Relaxed surfaces of TmPd2Si (Pnma)

Miller indices refer to the conventional cell with roughly a = 7.2 Å, b = 6.9 Å, c = 5.5 Å. A slab's termination, or an adsorbate's site, needn't be the most stable one. Unless it was free, the lattice is the bulk crystal's, which may come from another functional.

A (101) slab with O added as an adsorbate (1 O, 16 Pd, 8 Si and 8 Tm atoms), relaxed in RPBE with the first 17 atoms held:
33
Lattice="7.0517 0 0 0 9.1625 0 0 0 23.1213" pbc="T T F"
Tm 5.289 7.424 6.603
Tm 1.763 2.989 6.852
Pd 3.905 0.826 7.02
Pd 6.673 0.826 7.02
Si 1.763 5.888 7.111
Si 5.289 2.783 7.758
Pd 3.885 4.856 7.781
Pd 6.693 4.856 7.781
Si 1.763 0.351 8.054
Pd 0.366 7.532 8.481
Pd 3.16 7.532 8.481
Pd 0.365 2.422 9.309
Pd 3.16 2.422 9.309
Si 5.289 6.511 9.278
Tm 5.289 0.335 9.601
Tm 1.763 5.211 9.982
Tm 5.289 3.951 10.64
Tm 1.718 8.852 11.038
Pd 6.671 6.745 11.313
Pd 3.883 6.803 11.276
Si 1.7 2.641 11.411
Pd 3.91 1.611 11.951
Pd 6.679 1.663 12.206
Pd 3.1 4.357 12.625
Si 5.303 8.818 12.553
Si 1.683 6.385 12.852
Pd 0.256 4.29 12.988
Si 5.134 3.11 13.604
Pd 0.38 8.333 13.632
Pd 3.154 8.315 13.576
Tm 5.289 6.193 13.732
Tm 2.418 1.916 14.272
O 4.286 2.617 14.972

A (101) slab with O added as an adsorbate (1 O, 16 Pd, 8 Si and 8 Tm atoms), relaxed in RPBE with the first 17 atoms held:
33
Lattice="7.0517 0 0 0 9.1625 0 0 0 23.1213" pbc="T T F"
Tm 5.289 7.424 6.603
Tm 1.763 2.989 6.852
Pd 3.905 0.826 7.02
Pd 6.673 0.826 7.02
Si 1.763 5.888 7.111
Si 5.289 2.783 7.758
Pd 3.885 4.856 7.781
Pd 6.693 4.856 7.781
Si 1.763 0.351 8.054
Pd 0.366 7.532 8.481
Pd 3.16 7.532 8.481
Pd 0.365 2.422 9.309
Pd 3.16 2.422 9.309
Si 5.289 6.511 9.278
Tm 5.289 0.335 9.601
Tm 1.763 5.211 9.982
Tm 5.289 3.951 10.64
Tm 1.763 8.852 11.015
Si 1.763 2.666 11.333
Pd 3.86 6.685 11.266
Pd 6.717 6.685 11.266
Pd 3.892 1.605 12.008
Pd 6.685 1.605 12.008
Pd 0.341 4.276 12.934
Pd 3.185 4.276 12.934
Si 1.763 6.384 12.872
Si 5.289 3.121 13.608
Pd 0.337 8.402 13.562
Pd 3.189 8.402 13.562
Tm 5.289 6.311 13.657
Si 5.289 0.474 13.794
Tm 1.763 1.765 14.017
O 5.289 1.899 14.851

A (101) slab (16 Pd, 8 Si and 8 Tm atoms), relaxed in RPBE with the first 17 atoms held:
32
Lattice="7.0517 0 0 0 9.1625 0 0 0 23.1213" pbc="T T F"
Tm 5.289 7.424 6.603
Tm 1.763 2.989 6.852
Pd 3.905 0.826 7.02
Pd 6.673 0.826 7.02
Si 1.763 5.888 7.111
Si 5.289 2.783 7.758
Pd 3.885 4.856 7.781
Pd 6.693 4.856 7.781
Si 1.763 0.351 8.054
Pd 0.366 7.532 8.481
Pd 3.16 7.532 8.481
Pd 0.365 2.422 9.309
Pd 3.16 2.422 9.309
Si 5.289 6.511 9.278
Tm 5.289 0.335 9.601
Tm 1.763 5.211 9.982
Tm 5.289 3.951 10.64
Tm 1.768 8.83 11.02
Si 1.771 2.653 11.348
Pd 3.892 6.74 11.313
Pd 6.686 6.748 11.315
Pd 3.902 1.634 12.14
Pd 6.695 1.638 12.146
Si 5.303 8.814 12.567
Pd 0.364 4.313 12.836
Pd 3.172 4.307 12.845
Si 1.771 6.386 12.859
Si 5.296 3.282 13.514
Pd 0.39 8.338 13.606
Pd 3.161 8.34 13.601
Tm 5.293 6.178 13.773
Tm 1.777 1.74 14.021

A (101) slab with CO added as an adsorbate (1 C, 1 O, 16 Pd, 8 Si and 8 Tm atoms), relaxed in RPBE with the first 17 atoms held:
34
Lattice="7.0517 0 0 0 9.1625 0 0 0 23.1213" pbc="T T F"
Tm 5.289 7.424 6.603
Tm 1.763 2.989 6.852
Pd 3.905 0.826 7.02
Pd 6.673 0.826 7.02
Si 1.763 5.888 7.111
Si 5.289 2.783 7.758
Pd 3.885 4.856 7.781
Pd 6.693 4.856 7.781
Si 1.763 0.351 8.054
Pd 0.366 7.532 8.481
Pd 3.16 7.532 8.481
Pd 0.365 2.422 9.309
Pd 3.16 2.422 9.309
Si 5.289 6.511 9.278
Tm 5.289 0.335 9.601
Tm 1.763 5.211 9.982
Tm 5.289 3.951 10.64
Tm 1.776 8.862 10.998
Pd 6.719 6.715 11.225
Pd 3.864 6.697 11.26
Si 1.793 2.646 11.358
Pd 3.893 1.611 12.107
Pd 6.706 1.609 12.055
Pd 0.4 4.326 12.745
Si 1.834 6.379 12.843
Pd 3.21 4.294 12.927
Pd 0.402 8.291 13.475
Si 5.326 3.226 13.58
Tm 5.3 6.335 13.643
Pd 3.201 8.375 13.591
Si 5.334 0.333 13.774
Tm 1.619 1.766 14.184
C 5.999 1.875 14.753
O 7.021 1.941 15.572

A (101) slab with CO added as an adsorbate (1 C, 1 O, 16 Pd, 8 Si and 8 Tm atoms), relaxed in RPBE with the first 17 atoms held:
34
Lattice="7.0517 0 0 0 9.1625 0 0 0 23.1213" pbc="T T F"
Tm 5.289 7.424 6.603
Tm 1.763 2.989 6.852
Pd 3.905 0.826 7.02
Pd 6.673 0.826 7.02
Si 1.763 5.888 7.111
Si 5.289 2.783 7.758
Pd 3.885 4.856 7.781
Pd 6.693 4.856 7.781
Si 1.763 0.351 8.054
Pd 0.366 7.532 8.481
Pd 3.16 7.532 8.481
Pd 0.365 2.422 9.309
Pd 3.16 2.422 9.309
Si 5.289 6.511 9.278
Tm 5.289 0.335 9.601
Tm 1.763 5.211 9.982
Tm 5.289 3.951 10.64
Tm 1.736 8.848 11.022
Pd 3.894 6.743 11.308
Pd 6.683 6.717 11.297
Si 1.731 2.661 11.368
Pd 3.851 1.588 12.114
Pd 6.662 1.619 12.114
Si 5.275 8.776 12.536
Pd 3.171 4.313 12.827
Si 1.75 6.371 12.804
Pd 0.34 4.307 12.896
Si 5.116 3.106 13.613
Pd 0.374 8.32 13.576
Pd 3.141 8.298 13.606
Tm 5.317 6.169 13.765
Tm 1.689 1.778 14.167
C 6.606 3.281 14.64
O 0.297 2.768 15.561

A (101) slab with CO added as an adsorbate (1 C, 1 O, 16 Pd, 8 Si and 8 Tm atoms), relaxed in RPBE with the first 17 atoms held:
34
Lattice="7.0517 0 0 0 9.1625 0 0 0 23.1213" pbc="T T F"
Tm 5.289 7.424 6.603
Tm 1.763 2.989 6.852
Pd 3.905 0.826 7.02
Pd 6.673 0.826 7.02
Si 1.763 5.888 7.111
Si 5.289 2.783 7.758
Pd 3.885 4.856 7.781
Pd 6.693 4.856 7.781
Si 1.763 0.351 8.054
Pd 0.366 7.532 8.481
Pd 3.16 7.532 8.481
Pd 0.365 2.422 9.309
Pd 3.16 2.422 9.309
Si 5.289 6.511 9.278
Tm 5.289 0.335 9.601
Tm 1.763 5.211 9.982
Tm 5.289 3.951 10.64
Tm 1.738 8.848 11.021
Si 1.755 2.651 11.344
Pd 3.884 6.723 11.304
Pd 6.675 6.831 11.392
Pd 3.902 1.63 12.125
Pd 6.694 1.601 12.17
Si 5.294 8.791 12.523
Pd 0.341 4.311 12.821
Pd 3.144 4.291 12.838
Si 1.77 6.377 12.818
Si 5.278 3.287 13.508
Pd 3.117 8.356 13.536
Tm 5.23 6.176 13.815
Pd 0.311 8.257 13.874
Tm 1.768 1.758 14.019
C 6.929 8.042 15.758
O 6.867 8.136 16.922

A (101) slab (16 Pd, 8 Si and 8 Tm atoms), relaxed in RPBE with the first 17 atoms held:
32
Lattice="7.0517 0 0 0 9.1625 0 0 0 23.1213" pbc="T T F"
Tm 5.289 7.424 6.603
Tm 1.763 2.989 6.852
Pd 3.905 0.826 7.02
Pd 6.673 0.826 7.02
Si 1.763 5.888 7.111
Si 5.289 2.783 7.758
Pd 3.885 4.856 7.781
Pd 6.693 4.856 7.781
Si 1.763 0.351 8.054
Pd 0.366 7.532 8.481
Pd 3.16 7.532 8.481
Pd 0.365 2.422 9.309
Pd 3.16 2.422 9.309
Si 5.289 6.511 9.278
Tm 5.289 0.335 9.601
Tm 1.763 5.211 9.982
Tm 5.289 3.951 10.64
Tm 1.763 8.836 11.014
Si 1.763 2.662 11.319
Pd 3.866 6.697 11.278
Pd 6.712 6.697 11.278
Pd 3.872 1.564 11.976
Pd 6.704 1.563 11.974
Pd 0.352 4.268 12.909
Pd 3.174 4.268 12.91
Si 1.763 6.385 12.875
Si 5.289 3.062 13.629
Pd 0.327 8.39 13.58
Pd 3.197 8.391 13.581
Tm 5.289 6.233 13.66
Si 5.289 0.516 13.798
Tm 1.759 1.744 14

A (101) slab with H added as an adsorbate (1 H, 16 Pd, 8 Si and 8 Tm atoms), relaxed in RPBE with the first 17 atoms held:
33
Lattice="7.0517 0 0 0 9.1625 0 0 0 23.1213" pbc="T T F"
Tm 5.289 7.424 6.603
Tm 1.763 2.989 6.852
Pd 3.905 0.826 7.02
Pd 6.673 0.826 7.02
Si 1.763 5.888 7.111
Si 5.289 2.783 7.758
Pd 3.885 4.856 7.781
Pd 6.693 4.856 7.781
Si 1.763 0.351 8.054
Pd 0.366 7.532 8.481
Pd 3.16 7.532 8.481
Pd 0.365 2.422 9.309
Pd 3.16 2.422 9.309
Si 5.289 6.511 9.278
Tm 5.289 0.335 9.601
Tm 1.763 5.211 9.982
Tm 5.289 3.951 10.64
Tm 1.763 8.829 11.025
Si 1.763 2.654 11.332
Pd 3.893 6.749 11.3
Pd 6.685 6.749 11.3
Pd 3.891 1.624 12.099
Pd 6.687 1.624 12.099
Si 5.289 8.825 12.571
Pd 0.352 4.282 12.865
Pd 3.174 4.282 12.865
Si 1.763 6.355 12.854
Si 5.289 3.123 13.609
Pd 0.38 8.332 13.595
Pd 3.146 8.332 13.595
Tm 5.289 6.159 13.723
Tm 1.763 1.772 14.011
H 5.289 2.629 15.055

A (101) slab with H added as an adsorbate (1 H, 16 Pd, 8 Si and 8 Tm atoms), relaxed in RPBE with the first 17 atoms held:
33
Lattice="7.0517 0 0 0 9.1625 0 0 0 23.1213" pbc="T T F"
Tm 5.289 7.424 6.603
Tm 1.763 2.989 6.852
Pd 3.905 0.826 7.02
Pd 6.673 0.826 7.02
Si 1.763 5.888 7.111
Si 5.289 2.783 7.758
Pd 3.885 4.856 7.781
Pd 6.693 4.856 7.781
Si 1.763 0.351 8.054
Pd 0.366 7.532 8.481
Pd 3.16 7.532 8.481
Pd 0.365 2.422 9.309
Pd 3.16 2.422 9.309
Si 5.289 6.511 9.278
Tm 5.289 0.335 9.601
Tm 1.763 5.211 9.982
Tm 5.289 3.951 10.64
Tm 1.763 8.835 11.004
Si 1.764 2.651 11.328
Pd 3.887 6.78 11.351
Pd 6.69 6.781 11.352
Pd 3.892 1.621 12.136
Pd 6.686 1.621 12.137
Si 5.29 8.788 12.574
Pd 0.358 4.298 12.848
Pd 3.168 4.298 12.849
Si 1.763 6.357 12.8
Si 5.289 3.244 13.53
Pd 0.386 8.338 13.655
Pd 3.143 8.339 13.655
Tm 5.288 6.147 13.774
Tm 1.764 1.866 14.014
H 1.762 8.809 14.762
